Relaxed structures from a DFT study of the aqueous cleavage of the Ge-H bond of GeH(GeH3)F-H (a cluster model of germanium) by water; 3 further explicit waters

They can include metastable forms and fragments. Learned potentials proposed many of the starting structures.

The reactants' complex (1 F, 2 Ge, 13 H and 4 O atoms, singlet), relaxed in B3LYP-D4 in a continuum of water:
20
pbc="F F F"
F -1.4 2.643 -3.127
Ge -0.676 1.992 -1.547
Ge -0.321 -0.351 -2.105
H -1.826 2.352 -0.595
O 0.321 -2.439 1.82
O 2.215 -0.818 0.647
O -1.402 -0.318 2.025
O 0.369 1.234 0.7
H 0.544 2.919 -1.448
H 1.185 -0.629 -2.267
H -1.035 -0.67 -3.434
H -0.885 -1.255 -0.996
H -0.859 -1.146 1.989
H 1.067 -1.934 1.411
H 2.329 -1.063 -0.284
H 1.633 -0.021 0.624
H 0.663 -2.758 2.669
H -2.18 -0.5 1.476
H -0.327 0.743 1.216
H 0.586 2.018 1.227

The products' complex (1 F, 2 Ge, 13 H and 4 O atoms, singlet), relaxed in B3LYP-D4 in a continuum of water:
20
pbc="F F F"
F 1.913 0.416 -1.545
Ge 0.177 1.009 -1.505
Ge -0.24 1.696 0.803
H -2.883 1.975 -1.591
O -0.729 -0.431 -2.055
O 2.792 -1.095 0.575
O 0.496 -1.826 1.879
O -1.453 -2.067 -0.013
H 0.168 1.986 -2.689
H 1.009 1.377 1.637
H -0.518 3.208 0.803
H -1.46 0.925 1.326
H -0.998 -1.021 -1.301
H -2.661 2.649 -1.313
H 2.533 -0.583 -0.218
H 3.278 -1.861 0.233
H 1.332 -1.559 1.422
H 0.291 -1.085 2.47
H -0.769 -1.97 0.698
H -2.275 -1.743 0.385
